Relaxed surfaces of CaCdHf2O6 (R3)

Miller indices refer to the conventional cell with roughly a = 5.6 Å, c = 14.1 Å. A slab's termination, or an adsorbate's site, needn't be the most stable one. Unless it was free, the lattice is the bulk crystal's, which may come from another functional.

A (01-12) slab (2 Ca, 2 Cd, 4 Hf and 12 O atoms), relaxed in r2SCAN with the first 10 atoms held:
20
Lattice="5.587 0 0 0 5.7547 0 0 0 21.373" pbc="T T F"
O 1.158 1.629 9.002
O 1.622 4.496 9.054
Hf 0 0.015 9.547
Hf 2.794 2.913 9.561
O 4.512 3.965 9.837
O 3.834 1.051 9.856
O 2.247 2.828 11.518
O 0.595 5.682 11.517
Cd 2.794 0.372 11.736
Ca 0 3.275 11.754
O 3.393 2.534 7.641
O 5.039 5.416 7.629
Ca 2.898 0.321 7.733
Cd 5.448 3.201 7.814
O 3.999 4.651 13.08
O 4.388 1.771 13.166
Hf 0.105 0.169 13.414
Hf 2.712 3.034 13.409
O 1.125 4.206 13.82
O 1.632 1.364 13.862

A (01-12) slab (2 Ca, 2 Cd, 4 Hf and 12 O atoms), relaxed in r2SCAN with the first 10 atoms held:
20
Lattice="5.587 0 0 0 5.7547 0 0 0 21.373" pbc="T T F"
O 3.393 2.534 6.391
O 5.039 5.416 6.379
Ca 2.898 0.321 6.483
Cd 5.448 3.201 6.564
O 1.158 1.629 7.752
O 1.622 4.496 7.804
Hf 0 0.015 8.297
Hf 2.794 2.913 8.311
O 3.834 1.051 8.606
O 4.512 3.965 8.587
O 2.198 2.779 10.341
O 0.68 5.726 10.335
Cd 2.95 0.219 10.489
Ca 5.5 3.15 10.531
O 4.349 1.648 11.916
O 4.034 4.533 11.856
Hf 0.154 0.105 12.221
Hf 2.68 2.941 12.218
O 1.127 4.14 12.625
O 1.607 1.32 12.78

A (01-12) slab (2 Ca, 2 Cd, 4 Hf and 12 O atoms), relaxed in r2SCAN with the first 10 atoms held:
20
Lattice="5.587 0 0 0 5.7547 0 0 0 21.373" pbc="T T F"
O 1.632 1.364 6.261
O 1.125 4.206 6.303
Hf 0.105 0.169 6.709
Hf 2.712 3.034 6.714
O 4.388 1.771 6.957
O 3.999 4.651 7.043
Cd 2.794 0.372 8.387
Ca 0 3.275 8.369
O 2.247 2.828 8.605
O 0.595 5.682 8.606
O 3.808 1.075 10.236
O 4.494 4.005 10.186
Hf 5.551 0.057 10.683
Hf 2.805 2.972 10.673
O 1.676 4.609 11.074
O 1.091 1.726 11.17
Cd 5.446 3.228 12.296
Ca 2.86 0.364 12.417
O 3.393 2.564 12.551
O 4.992 5.404 12.554

A (01-12) slab with F added as an adsorbate (2 Ca, 2 Cd, 1 F, 4 Hf and 12 O atoms, net moment 1 μB), relaxed in r2SCAN with the first 10 atoms held:
21
Lattice="5.587 0 0 0 5.7547 0 0 0 21.373" pbc="T T F"
O 3.393 2.534 6.391
O 5.039 5.416 6.379
Ca 2.898 0.321 6.483
Cd 5.448 3.201 6.564
O 1.158 1.629 7.752
O 1.622 4.496 7.804
Hf 0 0.015 8.297
Hf 2.794 2.913 8.311
O 3.834 1.051 8.606
O 4.512 3.965 8.587
O 2.235 2.837 10.295
O 0.604 5.701 10.294
Cd 2.794 0.286 10.522
Ca 5.559 3.255 10.552
O 4.331 1.713 11.831
O 4.005 4.585 11.771
Hf 2.738 3.003 12.186
Hf 5.551 0.149 12.47
O 1.148 4.195 12.502
O 1.566 1.4 12.6
F 4.946 0.104 14.289

A (01-12) slab with F added as an adsorbate (2 Ca, 2 Cd, 1 F, 4 Hf and 12 O atoms, net moment 1 μB), relaxed in r2SCAN with the first 10 atoms held:
21
Lattice="5.587 0 0 0 5.7547 0 0 0 21.373" pbc="T T F"
O 1.632 1.364 6.261
O 1.125 4.206 6.303
Hf 0.105 0.169 6.709
Hf 2.712 3.034 6.714
O 4.388 1.771 6.957
O 3.999 4.651 7.043
Cd 2.794 0.372 8.387
Ca 0 3.275 8.369
O 2.247 2.828 8.605
O 0.595 5.682 8.606
O 3.934 1.205 10.063
O 4.44 4.106 10.18
Hf 5.52 0.076 10.588
Hf 2.819 2.972 10.709
O 1.168 1.628 11.065
O 1.554 4.523 11.279
O 3.527 2.492 12.48
Cd 0.024 3.072 12.526
O 4.692 5.28 12.495
Ca 2.509 0.509 12.751
F 0.924 1.577 13.856

A (01-12) slab with F added as an adsorbate (2 Ca, 2 Cd, 1 F, 4 Hf and 12 O atoms, net moment 1 μB), relaxed in HSE06+D4 with the first 10 atoms held:
21
Lattice="5.587 0 0 0 5.7547 0 0 0 21.373" pbc="T T F"
O 3.393 2.534 6.391
O 5.039 5.416 6.379
Ca 2.898 0.321 6.483
Cd 5.448 3.201 6.564
O 1.158 1.629 7.752
O 1.622 4.496 7.804
Hf 0 0.015 8.297
Hf 2.794 2.913 8.311
O 3.834 1.051 8.606
O 4.512 3.965 8.587
Cd 2.758 0.198 10.3
O 2.188 2.72 10.317
O 0.585 0.027 10.354
Ca 5.514 3.079 10.455
O 3.934 4.544 11.634
O 4.261 1.662 11.914
Hf 2.713 3.019 12.155
Hf 5.439 5.754 12.398
O 1.061 4.082 12.464
O 1.463 1.413 12.855
F 4.761 5.571 14.195

A (01-12) slab (2 Ca, 2 Cd, 4 Hf and 12 O atoms), relaxed in HSE06+D4 with the first 10 atoms held:
20
Lattice="5.587 0 0 0 5.7547 0 0 0 21.373" pbc="T T F"
O 3.393 2.534 6.391
O 5.039 5.416 6.379
Ca 2.898 0.321 6.483
Cd 5.448 3.201 6.564
O 1.158 1.629 7.752
O 1.622 4.496 7.804
Hf 0 0.015 8.297
Hf 2.794 2.913 8.311
O 3.834 1.051 8.606
O 4.512 3.965 8.587
O 2.184 2.794 10.328
O 0.684 5.737 10.324
Cd 2.945 0.211 10.458
Ca 5.498 3.151 10.516
O 4.033 4.537 11.828
O 4.333 1.648 11.889
Hf 0.144 0.111 12.202
Hf 2.674 2.947 12.198
O 1.133 4.16 12.607
O 1.582 1.343 12.761
